Relaxed surfaces of Cd4TeS7 (R3)

Miller indices refer to the conventional cell with roughly a = 9.1 Å, c = 11.1 Å. A slab's termination, or an adsorbate's site, needn't be the most stable one. Unless it was free, the lattice is the bulk crystal's, which may come from another functional.

A (10-11) slab (8 Cd, 14 S and 2 Te atoms), relaxed in r2SCAN+rVV10 with the first 12 atoms held:
24
Lattice="6.4363 0 0 -0.0459 6.4361 0 0 0 25.3532" pbc="T T F"
S 2.561 0.514 10.519
S 0.538 3.804 10.515
Cd 3.201 3.201 11
Cd 6.336 6.382 11.112
S 5.766 2.557 11.676
S 3.755 5.78 11.727
Te 2.424 2.441 13.626
S 0.45 5.769 13.727
Cd 6.224 3.2 14.367
Cd 3.132 6.246 14.39
S 5.753 0.533 14.967
S 3.802 3.829 15.024
Te 2.554 2.367 6.851
S 0.464 5.626 7.311
Cd 0.011 3.07 8.082
Cd 2.974 6.222 8.08
S 3.829 3.741 8.416
S 5.774 0.443 8.513
S 2.536 0.386 17.062
S 0.517 3.63 17.058
Cd 6.177 6.233 17.41
Cd 3.252 3.022 17.455
S 5.731 2.351 18.191
S 3.716 5.581 18.235

A (10-11) slab (8 Cd, 14 S and 2 Te atoms), relaxed in r2SCAN+rVV10 with the first 12 atoms held:
24
Lattice="6.4363 0 0 -0.0459 6.4361 0 0 0 25.3248" pbc="T T F"
Te 2.424 2.441 10.301
S 0.45 5.769 10.402
Cd 6.224 3.2 11.042
Cd 3.132 6.246 11.065
S 5.753 0.533 11.642
S 3.802 3.829 11.699
S 2.515 0.468 13.63
S 0.492 3.758 13.626
Cd 3.155 3.155 14.111
Cd 6.29 6.335 14.223
S 5.72 2.51 14.787
S 3.709 5.734 14.838
S 2.508 0.7 7.1
S 0.507 3.969 7.077
Cd 3.051 3.339 7.697
Cd 0.047 0.047 7.929
S 5.725 2.689 8.213
S 3.724 5.893 8.228
S 0.435 5.859 16.843
Te 2.4 2.551 16.969
Cd 6.022 3.279 17.286
Cd 3.292 6.304 17.356
S 5.749 0.665 18.059
S 3.783 3.975 18.349

A (21-31) slab (16 Cd, 28 S and 4 Te atoms), relaxed in r2SCAN+rVV10 with the first 19 atoms held:
48
Lattice="6.4363 0 0 -0.1378 14.3502 0 0 0 25.5795" pbc="T T F"
S 0.496 3.46 10.587
Cd 6.29 11.432 10.862
Cd 3.178 4.183 10.966
S 5.753 5.088 11.157
S 0.492 8.86 11.484
S 3.709 11.17 11.682
Te 2.47 0.44 11.989
Cd 3.155 8.539 12.188
Cd 6.269 1.45 12.312
S 3.848 2.307 12.616
S 2.515 5.921 12.963
S 5.72 8.266 13.082
S 0.404 12.057 13.474
Cd 6.336 5.679 13.749
Cd 3.086 12.78 13.852
S 5.661 13.685 14.044
S 0.538 3.108 14.371
S 3.755 5.417 14.568
Te 2.378 9.037 14.876
S 2.533 2.876 6.974
S 3.974 1.467 7.414
S 5.445 5.059 7.53
S 0.514 9.047 7.873
Cd 6.272 2.661 8.185
Te 3.158 4.989 8.203
S 5.598 10.58 8.358
S 0.552 0.169 8.567
Cd 3.07 9.643 8.642
Cd 3.026 14.293 9.291
Cd 6.02 7.285 9.511
S 3.499 7.486 9.809
S 2.482 11.735 10.081
S 5.652 14.01 10.203
Cd 3.073 2.927 15.313
Cd 6.313 10.242 15.549
S 3.777 10.911 15.516
S 2.589 0.319 15.803
S 5.768 2.458 15.956
S 0.549 6.518 16.252
Cd 6.195 14.1 16.504
Cd 3.428 6.992 16.6
S 5.794 8.055 17.009
Cd 2.577 12.102 17.401
S 3.682 14.332 17.487
Cd 6.232 4.465 17.591
S 0.198 11.852 17.598
Te 2.423 3.417 18.151
S 3.938 5.303 18.476

A (11-23) slab (16 Cd, 28 S and 4 Te atoms), relaxed in r2SCAN+rVV10 with the first 24 atoms held:
48
Lattice="6.4363 0 0 0.0459 14.4329 0 0 0 28.4755" pbc="T T F"
S 5.799 14.176 11.834
S 3.848 6.944 11.93
S 5.766 3.593 12.151
S 3.8 10.766 12.179
Cd 3.201 4.488 12.42
Cd 6.382 11.587 12.437
S 0.538 5.193 12.738
S 2.561 12.374 12.675
Te 2.424 1.802 12.93
S 0.496 8.978 13.074
Cd 3.178 8.603 13.799
Cd 6.224 1.484 13.942
S 5.753 8.415 14.704
S 3.802 1.183 14.8
S 3.755 5.006 15.049
S 5.766 12.265 15.021
Cd 6.336 5.826 15.307
Cd 3.201 13.16 15.29
S 2.515 6.613 15.545
S 0.538 13.865 15.608
Te 2.424 10.474 15.8
S 0.45 3.217 15.944
Cd 3.132 2.842 16.669
Cd 6.224 10.156 16.812
Te 2.322 13.077 6.953
Cd 6.474 12.849 8.547
S 3.821 12.61 8.856
S 5.743 9.226 9.326
Cd 3.259 10.108 9.735
Te 2.554 7.263 9.865
S 0.591 10.74 9.978
S 0.512 0.318 10.212
Cd 3.131 14.129 10.895
Cd 6.389 7.352 11.161
S 5.658 2.778 17.591
S 3.826 9.948 17.658
S 5.717 6.39 17.855
Cd 6.235 0.232 17.968
S 3.656 13.839 17.977
Cd 3.301 7.437 18.064
S 0.53 8.004 18.304
S 2.355 1.016 18.446
S 0.377 12.131 18.8
Cd 3.016 11.652 19.497
Cd 6.063 9.195 20.397
S 5.586 11.693 20.448
S 3.646 8.124 20.631
S 2.301 9.677 21.071

A (2-1-13) slab (16 Cd, 28 S and 4 Te atoms), relaxed in r2SCAN+rVV10 with the first 24 atoms held:
48
Lattice="6.4363 0 0 -0.0459 14.4329 0 0 0 28.5193" pbc="T T F"
S 0.45 9.804 11.635
S 3.802 7.489 11.93
S 2.515 3.619 12.159
Cd 6.336 2.846 12.437
Cd 3.132 9.935 12.44
S 3.755 2.033 12.719
Te 2.378 12.631 12.93
S 5.707 10.325 13.279
S 0.492 6.566 13.623
Cd 3.155 5.81 13.788
Cd 6.178 12.979 13.931
S 5.72 4.931 14.106
S 0.45 1.132 14.505
S 3.756 13.25 14.8
S 2.47 9.38 15.029
Cd 3.132 1.263 15.31
Cd 6.29 8.607 15.307
S 3.709 7.794 15.589
Te 2.378 3.959 15.8
S 5.707 1.653 16.149
S 0.446 12.327 16.493
Cd 3.109 11.571 16.658
Cd 6.178 4.307 16.801
S 5.674 10.692 16.976
Te 2.274 0.91 7.082
Cd 0.001 1.683 8.509
S 3.776 1.758 8.849
S 0.46 4.194 8.76
Cd 3.02 4.174 9.694
Te 2.591 7.045 9.84
S 5.741 4.646 10.444
Cd 3.343 0.223 10.945
S 0.577 0.795 10.889
Cd 0.006 7.192 11.183
S 5.697 13.608 11.241
S 0.416 6.919 17.359
S 3.789 4.484 17.657
S 2.495 0.597 17.969
Cd 6.081 14.33 18.007
Cd 3.053 6.924 18.185
S 3.622 13.377 18.508
S 5.602 7.538 18.931
S 0.522 3.275 19.284
Cd 3.286 2.661 19.471
S 5.734 1.691 19.884
Cd 6.071 5.446 20.322
S 2.311 6.236 20.614
S 3.655 4.711 21.139
